Relaxed point defects in Ba3InScO5Cu2Te2 (C2/m)

Each is one defect in a periodic cell, named by the atoms that it adds and removes. Nearby atoms may have rearranged, and its site needn't be the most stable one. Unless it was free, the lattice is the bulk crystal's, which may come from another functional.

Cu in place of one Sc atom (Ba18Cu13In6O30Sc5Te12, charge -2), loosely relaxed in r2SCAN:
84
Lattice="1.1562 -4.2683 -8.45 -1.1562 -8.5367 8.45 -14.6753 -6.4025 -0.1014" pbc="T T T"
O -1.412 -6.402 -6.646
Sc -1.085 -4.28 -6.62
O 0.828 -4.211 -6.378
In -11.77 -10.671 -6.204
O -11.539 -8.518 -6.13
Te -8.135 -10.697 -5.718
Cu -6.674 -8.553 -5.127
Ba -3.308 -6.408 -4.759
O -1.692 -8.556 -4.561
O -1.682 -4.266 -4.582
Ba -13.991 -12.664 -4.181
Ba -13.996 -8.661 -4.199
O -11.922 -10.669 -4.078
Ba -10.265 -12.73 -3.734
Ba -10.267 -8.606 -3.727
Cu -6.861 -10.66 -3.468
Cu -6.875 -6.397 -3.438
Te -5.386 -8.521 -2.86
Te -5.375 -4.264 -2.848
O -2.026 -10.668 -2.42
In -1.746 -8.545 -2.383
O -1.973 -6.42 -2.413
In -1.766 -4.265 -2.389
O -14.365 -15.041 -2.209
O 0.26 -4.268 -2.108
Sc -12.429 -14.987 -1.939
O -12.188 -12.955 -1.919
Cu -12.353 -10.651 -1.942
O -12.191 -8.386 -1.918
Te -8.687 -14.939 -1.486
Te -8.588 -10.682 -1.466
Te -8.686 -6.413 -1.487
Cu -7.191 -12.834 -0.873
Cu -7.199 -8.536 -0.891
Cu -7.214 -4.268 -0.905
Ba -3.948 -10.658 -0.508
Ba -3.897 -6.408 -0.492
Ba -3.898 -2.133 -0.506
O -2.295 -12.782 -0.282
O -2.278 -8.554 -0.272
O -2.29 -4.267 -0.26
Ba -14.533 -12.676 -0.199
Ba -14.532 -8.673 -0.21
Ba -0.026 -10.663 0.035
O -12.418 -14.966 0.181
O -12.5 -10.671 0.241
O -12.406 -6.374 0.17
Ba -10.824 -12.74 0.33
Ba -10.819 -8.614 0.328
Ba -10.741 -17.068 0.427
Cu -7.464 -14.939 0.794
Cu -7.427 -10.682 0.836
Cu -7.453 -6.392 0.786
Te -5.961 -12.819 1.406
Te -5.97 -8.522 1.395
Te -5.983 -4.264 1.38
O -2.563 -10.665 1.785
Sc -2.238 -8.533 1.847
O -2.571 -6.402 1.825
Sc -2.243 -4.254 1.862
O -0.325 -8.536 2.105
O -0.335 -4.324 2.129
In -12.935 -14.94 2.286
O -12.698 -12.824 2.318
In -12.937 -10.671 2.327
O -12.718 -8.537 2.315
Te -9.294 -14.938 2.746
Te -9.29 -10.66 2.754
Cu -7.808 -12.805 3.329
Cu -7.804 -8.543 3.338
Ba -4.458 -10.659 3.677
Ba -4.512 -6.402 3.687
O -2.834 -8.512 3.883
Ba -0.591 -6.408 4.187
O -13.01 -14.914 4.456
O -13.002 -10.703 4.469
Ba -11.324 -12.815 4.651
Cu -8.022 -10.657 5.013
Te -6.532 -8.54 5.6
O -3.127 -10.649 6.03
In -2.904 -8.523 6.062
O -15.523 -14.833 6.25
Sc -13.583 -14.889 6.499
O -13.197 -12.805 6.555

Cu in place of one In atom (Ba18Cu13In5O30Sc6Te12, charge -2), relaxed in r2SCAN:
84
Lattice="1.1562 -4.2683 -8.45 -1.1562 -8.5367 8.45 -14.6753 -6.4025 -0.1014" pbc="T T T"
O -1.376 -6.415 -6.635
Sc -1.102 -4.267 -6.603
O 0.786 -4.268 -6.337
Cu -11.818 -10.674 -6.159
Te -8.028 -10.678 -5.689
Cu -6.621 -8.534 -5.102
Ba -3.315 -6.403 -4.757
O -1.692 -8.549 -4.566
O -1.668 -4.267 -4.552
Ba -13.964 -12.69 -4.395
Ba -13.964 -8.652 -4.413
Ba -10.258 -12.733 -3.867
O -11.909 -10.673 -3.899
Ba -10.251 -8.617 -3.879
Cu -6.844 -10.68 -3.39
Cu -6.871 -6.401 -3.43
Te -5.374 -8.527 -2.827
Te -5.405 -4.262 -2.845
O -1.987 -10.671 -2.442
In -1.727 -8.534 -2.386
O -1.994 -6.398 -2.405
In -1.73 -4.258 -2.372
O -14.348 -14.937 -2.212
O -14.358 -10.698 -2.181
Sc -12.42 -14.94 -1.948
O -12.122 -12.816 -1.892
Sc -12.423 -10.665 -1.924
O -12.138 -8.539 -1.908
Te -8.713 -14.94 -1.493
Te -8.7 -10.666 -1.474
Te -8.704 -6.432 -1.495
Cu -7.237 -12.818 -0.895
Cu -7.225 -8.543 -0.893
Cu -7.263 -4.289 -0.901
Ba -3.88 -10.669 -0.508
Ba -3.933 -6.394 -0.505
Ba -3.895 -2.139 -0.497
O -2.237 -12.807 -0.282
O -2.269 -8.516 -0.276
O -2.277 -4.281 -0.268
Ba -14.663 -12.808 -0.12
Ba -14.57 -17.194 0.004
Ba -14.574 -8.415 0.021
O -12.463 -6.403 0.073
O -12.411 -14.933 0.155
O -12.402 -10.685 0.181
Ba -10.749 -12.812 0.403
Ba -10.846 -17.16 0.474
Ba -10.847 -8.46 0.475
Cu -7.468 -14.935 0.777
Cu -7.454 -10.67 0.795
Cu -7.441 -6.391 0.769
Te -5.976 -12.806 1.377
Te -5.965 -8.546 1.37
Te -5.978 -4.246 1.368
O -2.528 -10.655 1.808
Sc -2.254 -8.523 1.844
O -2.59 -6.399 1.801
Sc -2.254 -4.278 1.85
O -0.338 -8.438 2.108
O -0.338 -4.363 2.115
O -12.819 -17.033 2.295
In -12.932 -14.927 2.281
O -12.673 -12.806 2.32
In -12.933 -10.686 2.294
O -12.819 -8.578 2.306
Te -9.269 -14.951 2.74
Te -9.271 -10.663 2.748
Cu -7.806 -12.808 3.325
Cu -7.765 -8.553 3.356
Ba -4.48 -10.675 3.676
Ba -4.515 -6.394 3.672
O -2.862 -8.52 3.871
Ba -15.25 -12.805 4.144
O -12.987 -14.929 4.459
O -13.004 -10.686 4.481
Ba -11.336 -12.809 4.672
Cu -8.026 -10.654 5.016
Te -6.526 -8.545 5.63
O -3.171 -10.671 6.023
In -2.886 -8.545 6.046
O -15.507 -14.915 6.2
Sc -13.575 -14.949 6.48
O -13.275 -12.798 6.536

Sc in place of one O atom (Ba18Cu12In6O29Sc7Te12, charge +1), loosely relaxed in r2SCAN:
84
Lattice="1.1562 -4.2683 -8.45 -1.1562 -8.5367 8.45 -14.6753 -6.4025 -0.1014" pbc="T T T"
O -1.193 -6.5 -6.571
Sc -1.059 -4.285 -6.548
O 0.859 -4.303 -6.324
In -11.747 -10.686 -6.213
Te -8.068 -10.706 -5.699
Cu -6.599 -8.569 -5.074
Ba -3.309 -6.434 -4.781
O -1.75 -4.261 -4.599
O -1.667 -8.573 -4.496
Ba -14.064 -12.928 -4.418
O -11.644 -10.67 -4.103
Ba -10.143 -12.865 -3.875
Ba -10.118 -8.501 -3.87
Cu -6.71 -6.393 -3.45
Cu -6.799 -10.679 -3.428
Te -5.339 -8.533 -2.787
Te -5.31 -4.247 -2.829
O -14.328 -10.642 -2.458
O -1.958 -6.379 -2.409
In -1.749 -4.26 -2.43
O -2.218 -10.666 -2.297
In -1.927 -8.488 -2.301
O -12.199 -12.884 -2.154
Sc -12.406 -10.638 -2.175
O -12.156 -8.398 -2.174
Sc -12.506 -15.077 -2.011
O 0.174 -8.653 -1.943
Te -8.611 -14.927 -1.554
Te -8.657 -10.686 -1.577
Te -8.594 -6.419 -1.543
Cu -7.186 -12.807 -0.876
Cu -7.214 -8.564 -0.895
Cu -7.18 -4.261 -0.919
Ba -3.976 -6.362 -0.469
Ba -3.953 -10.632 -0.356
Ba -3.892 -2.218 -0.4
Ba -0.012 -6.384 -0.29
O -2.397 -12.835 -0.161
O -12.369 -10.535 -0.176
O -2.294 -8.449 -0.181
O -2.109 -4.323 -0.241
Ba 0.005 -2.102 -0.057
O -12.316 -14.947 -0.007
Ba -10.693 -12.827 0.227
Ba -0.033 -10.642 0.155
Ba -10.679 -8.483 0.228
O -12.36 -6.449 0.192
Ba -10.634 -17.107 0.378
Cu -7.4 -14.941 0.728
Cu -7.443 -10.698 0.718
Cu -7.457 -6.387 0.778
Te -5.952 -12.807 1.391
Te -6.031 -8.537 1.386
Te -6.003 -4.27 1.378
O -2.313 -10.576 1.884
Sc -2.183 -8.367 1.892
O -2.792 -6.386 1.872
Sc -2.166 -4.409 1.878
O -14.91 -14.343 1.98
In -12.569 -10.65 1.981
In -12.563 -14.964 2.111
O -14.918 -11.244 2.05
O -12.835 -17.044 2.283
O -12.804 -8.592 2.278
Te -9.123 -14.946 2.74
Te -9.182 -10.673 2.712
Sc -13.804 -12.781 3.03
Cu -7.699 -12.789 3.354
Cu -7.734 -8.571 3.404
Ba -4.46 -10.631 3.661
Ba -4.678 -6.405 3.689
O -2.81 -8.504 3.98
Ba -0.577 -10.545 4.204
O -13.405 -11.268 4.434
O -13.589 -14.355 4.493
Ba -11.139 -12.841 4.708
Ba -1.281 -6.426 4.758
Cu -7.911 -10.671 4.977
Te -6.481 -8.554 5.69
O -3.14 -10.69 6.082
In -3.108 -8.583 6.195
Sc -13.709 -14.818 6.495
O -1.026 -8.429 6.643
O -13.191 -12.837 6.72

Sc in place of one O atom (Ba18Cu12In6O29Sc7Te12, charge +3), loosely relaxed in r2SCAN:
84
Lattice="1.1562 -4.2683 -8.45 -1.1562 -8.5367 8.45 -14.6753 -6.4025 -0.1014" pbc="T T T"
O -1.339 -6.497 -6.582
Sc -1.131 -4.264 -6.433
In -11.236 -10.284 -6.273
O 0.804 -4.266 -5.894
Te -7.982 -10.586 -5.754
Cu -6.553 -8.44 -5.164
Ba -3.537 -6.448 -4.782
O -1.855 -8.672 -4.55
O -1.907 -4.366 -4.547
Sc -12.735 -11.429 -4.422
Ba -0.084 -6.949 -4.225
Ba -9.793 -12.883 -3.786
Ba -10.034 -8.384 -3.806
Cu -6.822 -10.743 -3.436
Cu -6.851 -6.425 -3.432
O -14.189 -10.66 -2.84
Te -5.38 -8.593 -2.845
Te -5.394 -4.284 -2.834
O -11.824 -11.884 -2.649
O -2.053 -10.78 -2.373
O -1.954 -6.479 -2.379
In -1.66 -4.291 -2.424
In -1.936 -8.676 -2.326
O 0.216 -8.688 -2.165
Sc -12.511 -15.169 -1.987
O -12.018 -8.504 -1.993
Sc -12.583 -10.361 -1.65
Te -8.605 -14.881 -1.474
Te -8.651 -10.589 -1.503
Te -8.638 -6.357 -1.48
Cu -7.204 -12.726 -0.864
Cu -7.175 -8.504 -0.91
Cu -7.148 -4.22 -0.912
Ba -3.99 -6.448 -0.569
Ba -3.96 -10.774 -0.459
Ba -3.868 -2.165 -0.481
O -2.078 -4.332 -0.3
O -2.293 -8.613 -0.235
O -2.107 -12.852 -0.123
O -12.453 -14.57 -0.04
Ba -0.076 -10.673 0.054
Ba -0.215 -6.523 0.066
O -12.353 -6.479 0.157
Ba -10.547 -16.901 0.3
O -12.64 -10.485 0.327
Ba -10.701 -12.68 0.382
Ba -10.585 -8.467 0.431
Ba -0.068 -1.938 0.384
Cu -7.36 -14.985 0.796
Cu -7.383 -10.71 0.75
Cu -7.352 -6.446 0.76
Te -5.902 -4.311 1.343
Te -5.942 -12.841 1.377
Te -5.933 -8.589 1.359
Sc -2.347 -8.563 1.848
O -2.666 -6.474 1.758
Sc -2.372 -4.411 1.78
O -12.619 -16.754 1.93
O -2.507 -10.706 1.894
O -0.374 -8.424 2.062
In -12.948 -14.759 2.222
O -12.562 -12.72 2.326
O -0.479 -4.53 2.296
In -13.089 -10.683 2.464
Te -9.206 -14.864 2.705
Te -9.203 -10.664 2.687
O -13.257 -8.571 2.793
Cu -7.735 -12.776 3.32
Cu -7.711 -8.558 3.298
Ba -4.557 -10.689 3.725
Ba -4.609 -6.502 3.698
O -2.763 -8.55 3.928
Ba -0.695 -10.405 4.19
Ba -0.775 -6.538 4.246
O -13.051 -14.908 4.434
O -12.888 -10.688 4.611
Ba -11.253 -12.79 4.663
Cu -7.99 -10.724 4.98
Te -6.572 -8.597 5.641
O -3.095 -10.702 6.037
In -2.912 -8.596 6.151
O -15.502 -14.939 6.298
Sc -13.57 -14.926 6.492
O -13.303 -12.843 6.613

Sc in place of one O atom (Ba18Cu12In6O29Sc7Te12, charge +5), relaxed in r2SCAN:
84
Lattice="1.1562 -4.2683 -8.45 -1.1562 -8.5367 8.45 -14.6753 -6.4025 -0.1014" pbc="T T T"
In -11.634 -10.507 -6.561
O -1.329 -6.426 -6.634
Sc -1.027 -4.248 -6.467
O -13.72 -10.662 -5.854
Te -8.054 -10.568 -5.675
O -11.623 -12.375 -5.535
Cu -6.547 -8.446 -5.166
Ba -3.534 -6.396 -4.807
O -1.782 -8.623 -4.581
O -1.752 -4.347 -4.552
Ba -0.07 -6.878 -4.274
Sc -12.766 -11.357 -4.116
Ba -9.882 -8.377 -3.865
Ba -9.791 -12.832 -3.657
Cu -6.854 -10.707 -3.351
O -11.791 -9.942 -3.322
Cu -6.831 -6.397 -3.344
Te -5.407 -8.579 -2.83
Te -5.368 -4.268 -2.81
O -14.195 -10.772 -2.466
O -2.001 -10.712 -2.366
In -1.937 -8.607 -2.353
O -2.021 -6.459 -2.433
In -1.698 -4.306 -2.424
O -1.851 -2.147 -2.353
O -12.166 -12.603 -2.198
O 0.227 -8.548 -2.124
Sc -12.495 -14.85 -1.991
Sc -12.398 -10.752 -1.542
Te -8.591 -14.898 -1.415
Te -8.752 -10.581 -1.42
Te -8.704 -6.338 -1.446
Cu -7.205 -12.691 -0.877
Cu -7.202 -8.475 -0.909
Cu -7.162 -4.253 -0.898
Ba -3.996 -6.434 -0.544
Ba -3.937 -2.109 -0.492
Ba -3.951 -10.737 -0.445
O -2.125 -4.3 -0.309
O -2.252 -8.581 -0.23
O -2.015 -12.813 -0.146
Ba -0.15 -10.495 -0.088
O -12.376 -6.711 -0.058
Ba -0.255 -2.146 0.043
O -12.426 -14.75 0.107
Ba -0.208 -6.521 0.058
Ba -10.597 -16.889 0.373
O -12.485 -10.3 0.383
Ba -10.622 -12.802 0.544
Ba -10.444 -8.466 0.594
Cu -7.366 -14.967 0.845
Cu -7.426 -10.671 0.806
Cu -7.406 -6.395 0.807
Te -5.973 -12.792 1.382
Te -5.972 -8.555 1.366
Te -5.912 -4.301 1.355
O -2.546 -6.432 1.776
Sc -2.357 -4.358 1.755
O -2.448 -10.707 1.887
Sc -2.314 -8.549 1.87
O -0.343 -8.487 2.105
O -12.624 -17.018 2.163
O -0.409 -4.287 2.174
In -12.936 -14.856 2.254
O -12.674 -12.738 2.323
In -13.02 -10.617 2.419
Te -9.151 -14.832 2.766
Te -9.2 -10.637 2.787
Cu -7.72 -8.478 3.309
Cu -7.718 -12.719 3.36
Ba -4.513 -10.682 3.723
Ba -4.58 -6.458 3.686
O -2.797 -8.531 3.913
Ba -0.66 -10.392 4.187
Ba -0.745 -6.414 4.166
O -12.969 -14.986 4.482
O -12.967 -10.591 4.498
Ba -11.263 -12.723 4.653
Cu -7.962 -10.694 5.069
Te -6.566 -8.55 5.633
In -2.881 -8.542 6.108
O -15.451 -14.887 6.157
Sc -13.558 -14.608 6.422
O -13.322 -12.664 6.567

Sc in place of one O atom (Ba18Cu12In6O29Sc7Te12, charge -1), loosely relaxed in r2SCAN:
84
Lattice="1.1562 -4.2683 -8.45 -1.1562 -8.5367 8.45 -14.6753 -6.4025 -0.1014" pbc="T T T"
O -1.472 -6.385 -6.586
Sc -1.139 -4.272 -6.531
O 0.78 -4.304 -6.269
In -11.798 -10.703 -6.177
Te -8.191 -10.705 -5.639
Te -7.834 -6.547 -5.408
Cu -6.501 -8.768 -5.107
Ba -3.403 -6.386 -4.726
O -1.799 -8.536 -4.516
O -1.721 -4.261 -4.527
Ba 0.51 -6.464 -4.27
O -11.849 -10.718 -3.997
Ba -10.287 -8.456 -3.852
Ba -10.278 -12.876 -3.709
Cu -6.753 -10.704 -3.447
Cu -6.784 -6.316 -3.032
Te -5.311 -8.532 -2.799
Te -5.211 -4.251 -2.755
O -2.096 -10.711 -2.379
In -1.88 -8.574 -2.365
O -1.971 -6.392 -2.402
In -1.824 -4.213 -2.368
Sc -12.555 -15.06 -2.055
Sc -12.528 -10.572 -2.078
O -12.877 -12.796 -1.961
O 0.151 -8.837 -2.024
O 0.196 -3.922 -1.982
O -12.154 -8.503 -1.93
Te -8.513 -10.594 -1.564
Te -8.373 -15.017 -1.518
Te -8.799 -6.4 -1.366
Cu -6.995 -12.722 -1.045
Cu -7.162 -8.411 -0.887
Cu -7.124 -4.431 -0.877
O -11.342 -14.559 -0.522
Ba -4.044 -6.411 -0.503
O -11.554 -10.963 -0.37
Ba -3.973 -10.681 -0.444
Ba -3.993 -2.107 -0.434
O -2.271 -12.811 -0.192
O -2.364 -8.543 -0.228
O -2.342 -4.251 -0.22
Sc -12.183 -12.828 -0.071
Ba -0.65 -6.419 -0.036
Ba -0.111 -10.721 0.06
Ba -0.124 -2.085 0.056
O -12.479 -6.423 0.183
Ba -10.804 -8.639 0.423
Ba -10.803 -16.921 0.451
Ba -9.559 -12.853 0.762
Cu -7.37 -10.492 0.77
Cu -7.346 -15.158 0.861
Cu -7.517 -6.388 0.9
Te -6.061 -12.796 1.41
Te -5.936 -8.477 1.414
Te -5.884 -4.35 1.419
O -2.659 -6.406 1.837
O -2.578 -10.686 1.852
Sc -2.377 -8.561 1.915
Sc -2.393 -4.244 1.914
In -12.972 -14.722 2.182
In -13.006 -10.887 2.242
O -12.846 -17.063 2.274
O -12.797 -8.611 2.27
O -0.492 -8.51 2.28
O -0.507 -4.253 2.296
Te -9.11 -10.545 2.945
Cu -7.69 -8.43 3.391
Cu -7.728 -12.789 3.528
Ba -4.532 -10.683 3.689
Ba -4.543 -6.401 3.724
O -2.899 -8.543 3.931
Ba -0.585 -10.562 4.175
Ba -0.793 -6.473 4.284
O -13.122 -14.847 4.514
O -13.059 -10.708 4.509
Ba -11.341 -12.824 4.677
Cu -7.741 -10.619 5.088
Te -6.342 -8.497 5.607
O -3.326 -10.642 6.07
In -3.009 -8.554 6.109
O -0.929 -8.543 6.387
Sc -13.656 -14.925 6.539
O -13.348 -12.823 6.624

Sc in place of one O atom (Ba18Cu12In6O29Sc7Te12, charge -3), loosely relaxed in r2SCAN:
84
Lattice="1.1562 -4.2683 -8.45 -1.1562 -8.5367 8.45 -14.6753 -6.4025 -0.1014" pbc="T T T"
Ba -9.478 -8.638 -7.896
O -1.456 -6.442 -6.757
O 0.543 -3.875 -6.836
O -11.467 -8.439 -6.13
In -11.248 -10.947 -6.018
O -13.023 -12.464 -5.808
Te -7.878 -10.661 -5.609
Cu -6.529 -8.478 -5.121
Sc 0.68 -4.551 -5.02
O -1.36 -4.304 -4.905
Ba -3.148 -6.343 -4.682
O -1.675 -8.576 -4.491
Ba -14.14 -13.535 -3.827
Ba -10.091 -12.944 -3.764
Ba -10.145 -8.519 -3.844
Cu -6.967 -6.418 -3.476
Cu -6.658 -10.619 -3.366
O -14.219 -10.747 -2.981
Te -5.608 -4.286 -2.87
Te -5.337 -8.405 -2.827
O -2.209 -10.673 -2.456
In -1.775 -4.272 -2.43
O -1.652 -6.632 -2.26
In -1.71 -8.7 -2.231
O -12.156 -8.548 -2.067
O -14.261 -15.363 -2.029
Sc -12.504 -10.681 -2.026
O -12.148 -12.795 -1.927
Sc -12.278 -15.092 -1.779
Te -8.644 -10.708 -1.511
Te -8.742 -6.458 -1.455
Te -8.748 -14.923 -1.382
Cu -7.184 -12.84 -0.867
Cu -7.206 -8.545 -0.895
Cu -7.283 -4.296 -0.862
Ba -4.11 -10.576 -0.585
Ba -3.754 -6.298 -0.56
Ba -3.803 -2.289 -0.635
O -2.595 -12.786 -0.463
O -2.35 -8.562 -0.21
O -12.884 -10.632 -0.122
O -1.821 -4.292 -0.096
Ba -14.365 -17.045 0.048
Ba -14.685 -12.722 0.101
O -12.434 -6.485 0.118
Ba -0.072 -2.013 0.141
O -12.285 -14.928 0.246
Ba -10.768 -8.635 0.348
Ba -10.855 -12.688 0.458
Cu -7.378 -14.918 0.822
Cu -7.362 -10.664 0.774
Cu -7.366 -6.356 0.775
Te -5.886 -4.212 1.348
Te -5.861 -12.828 1.377
Te -5.913 -8.491 1.37
Sc -2.574 -12.626 1.534
O -2.882 -10.583 1.744
Sc -2.324 -8.532 1.835
O -2.578 -6.407 1.807
Sc -2.175 -4.258 1.917
O -0.351 -8.563 2.13
In -12.889 -14.916 2.316
O -12.72 -12.841 2.333
O -14.977 -10.912 2.288
In -12.854 -10.447 2.343
Te -9.278 -14.92 2.69
Te -9.128 -10.634 2.717
Cu -7.79 -12.807 3.235
Cu -7.655 -8.559 3.389
Ba -4.535 -6.365 3.649
Ba -4.429 -10.718 3.825
O -2.819 -8.504 3.89
Ba -15.109 -12.851 4.094
Ba -15.239 -16.602 4.317
O -13.016 -14.861 4.503
Ba -11.262 -12.759 4.629
O -13.023 -10.786 4.707
Cu -8.058 -10.598 5.073
Te -6.477 -8.563 5.658
O -2.723 -10.492 6.077
In -2.864 -8.414 6.079
O -15.437 -14.667 6.266
Sc -13.492 -14.89 6.568
O -13.008 -12.854 6.705

Sc in place of one O atom (Ba18Cu12In6O29Sc7Te12, charge -2, atomic moments summing to 0.5 μB), relaxed in r2SCAN:
84
Lattice="1.1562 -4.2683 -8.45 -1.1562 -8.5367 8.45 -14.6753 -6.4025 -0.1014" pbc="T T T"
Ba -9.438 -8.591 -7.931
O -1.441 -6.44 -6.758
O 0.563 -3.852 -6.816
O -11.445 -8.447 -6.141
In -11.313 -10.783 -6.037
O -12.993 -12.447 -5.8
Te -7.937 -10.687 -5.663
Cu -6.576 -8.493 -5.154
Sc 0.654 -4.563 -5.012
O -1.36 -4.321 -4.907
Ba -3.154 -6.348 -4.685
O -1.679 -8.577 -4.494
Ba -14.143 -13.537 -3.838
Ba -10.104 -12.94 -3.786
Ba -10.098 -8.495 -3.817
Cu -6.971 -6.416 -3.476
Cu -6.742 -10.643 -3.392
O -14.178 -10.724 -2.996
Te -5.383 -8.436 -2.859
Te -5.592 -4.302 -2.866
O -2.189 -10.676 -2.452
In -1.771 -4.272 -2.424
O -1.656 -6.63 -2.266
In -1.709 -8.697 -2.24
O -14.253 -15.352 -2.047
O -12.117 -12.778 -1.952
Sc -12.487 -10.679 -1.99
O -12.108 -8.564 -2.046
Sc -12.276 -15.089 -1.786
Te -8.678 -10.704 -1.508
Te -8.736 -6.44 -1.45
Te -8.733 -14.915 -1.402
Cu -7.191 -12.832 -0.872
Cu -7.22 -8.541 -0.903
Cu -7.26 -4.285 -0.862
Ba -4.11 -10.573 -0.592
Ba -3.764 -6.318 -0.566
Ba -3.81 -2.28 -0.634
O -2.59 -12.778 -0.457
O -2.328 -8.569 -0.21
O -12.907 -10.644 -0.11
O -1.832 -4.301 -0.095
Ba -14.403 -17.01 0.03
O -12.302 -14.924 0.245
O -12.356 -6.506 0.182
Ba -0.031 -6.333 0.211
Ba -0.094 -2.029 0.159
Ba -10.723 -8.631 0.368
Ba -10.854 -12.701 0.46
Cu -7.383 -14.917 0.818
Cu -7.364 -10.668 0.769
Cu -7.359 -6.35 0.774
Te -5.868 -12.826 1.371
Te -5.933 -8.497 1.364
Te -5.894 -4.215 1.356
Sc -2.569 -12.613 1.532
O -2.886 -10.581 1.747
Sc -2.317 -8.537 1.84
O -2.577 -6.416 1.804
Sc -2.185 -4.262 1.917
O -0.343 -8.574 2.14
In -12.889 -14.914 2.323
O -12.726 -12.835 2.346
O -14.983 -10.905 2.295
In -12.869 -10.453 2.336
Te -9.291 -14.917 2.694
Te -9.13 -10.666 2.718
Cu -7.773 -12.842 3.237
Cu -7.686 -8.566 3.375
Ba -4.524 -6.376 3.653
Ba -4.431 -10.712 3.828
O -2.796 -8.507 3.9
Ba -15.116 -12.853 4.096
Ba -15.249 -16.598 4.336
O -13.005 -14.884 4.519
Ba -11.257 -12.767 4.637
O -12.999 -10.776 4.704
Cu -8.031 -10.635 5.05
Te -6.507 -8.558 5.642
O -2.729 -10.492 6.083
In -2.851 -8.416 6.09
O -15.414 -14.691 6.309
Sc -13.47 -14.895 6.591
O -13.025 -12.858 6.707

Sc in place of one Te atom (Ba18Cu12In6O30Sc7Te11, charge +1), loosely relaxed in r2SCAN:
84
Lattice="1.1562 -4.2683 -8.45 -1.1562 -8.5367 8.45 -14.6753 -6.4025 -0.1014" pbc="T T T"
O -1.342 -6.408 -6.606
Sc -1 -4.265 -6.566
O -13.753 -10.67 -6.406
In -11.527 -10.674 -6.171
Cu -6.759 -8.552 -4.954
Ba -3.299 -6.389 -4.757
O -1.735 -8.551 -4.55
O -1.651 -4.258 -4.55
Ba -14.016 -8.59 -4.351
Ba -14.023 -12.748 -4.35
Ba -10.218 -12.763 -3.857
O -11.934 -10.68 -3.946
Ba -10.226 -8.598 -3.833
Cu -6.894 -10.686 -3.692
Cu -6.899 -6.385 -3.186
Te -5.427 -8.549 -2.778
Te -5.389 -4.278 -2.802
O -1.994 -10.674 -2.401
In -1.738 -8.536 -2.375
O -1.975 -6.394 -2.414
In -1.732 -4.253 -2.37
O -14.36 -14.911 -2.233
O -14.367 -10.679 -2.166
Sc -12.442 -14.917 -1.959
O -12.12 -12.807 -1.906
Sc -12.44 -10.688 -1.944
O -12.143 -8.557 -1.912
Te -8.752 -14.912 -1.468
Te -8.708 -10.697 -1.549
Te -8.936 -6.412 -1.306
Cu -7.304 -8.612 -0.971
Cu -7.285 -4.179 -0.991
Cu -7.243 -12.815 -0.87
Ba -3.878 -10.683 -0.457
Ba -3.798 -6.397 -0.495
Ba -3.896 -2.121 -0.442
O -2.209 -12.807 -0.248
O -2.257 -8.533 -0.25
O -2.277 -4.262 -0.243
Ba -14.659 -17.127 -0.064
Ba -14.629 -12.804 -0.107
Ba -14.668 -8.491 -0.056
O -12.605 -6.406 0.058
Cu -6.835 -6.384 0.072
O -12.466 -14.886 0.178
O -12.446 -10.722 0.187
Ba -10.934 -17.004 0.426
Ba -10.752 -12.803 0.418
Ba -10.918 -8.602 0.404
Cu -7.513 -10.701 0.73
Cu -7.534 -14.882 0.815
Te -6.014 -12.795 1.407
Te -6.179 -8.497 1.408
Te -6.186 -4.294 1.424
O -2.496 -10.661 1.831
O -2.646 -6.398 1.828
Sc -2.258 -8.51 1.885
Sc -2.254 -4.29 1.882
Sc -8.553 -6.41 2.114
O -0.362 -8.372 2.185
O -0.357 -4.429 2.156
O -12.874 -16.991 2.295
In -12.972 -14.886 2.318
In -12.972 -10.719 2.315
O -12.87 -8.619 2.286
O -12.6 -12.802 2.352
Te -9.232 -10.644 2.772
Te -9.247 -14.967 2.868
Cu -7.818 -12.802 3.389
Cu -7.897 -8.551 3.467
Ba -4.477 -10.68 3.682
Ba -4.522 -6.401 3.708
O -2.931 -8.526 3.879
Ba -0.612 -6.396 4.276
O -12.938 -14.941 4.482
O -12.988 -10.666 4.487
Ba -11.357 -12.792 4.703
Cu -8.02 -10.713 5.081
Te -6.594 -8.536 5.658
O -3.218 -10.676 6.049
In -2.914 -8.553 6.059
O -0.851 -8.558 6.202
Sc -13.619 -14.953 6.47
O -13.327 -12.79 6.546
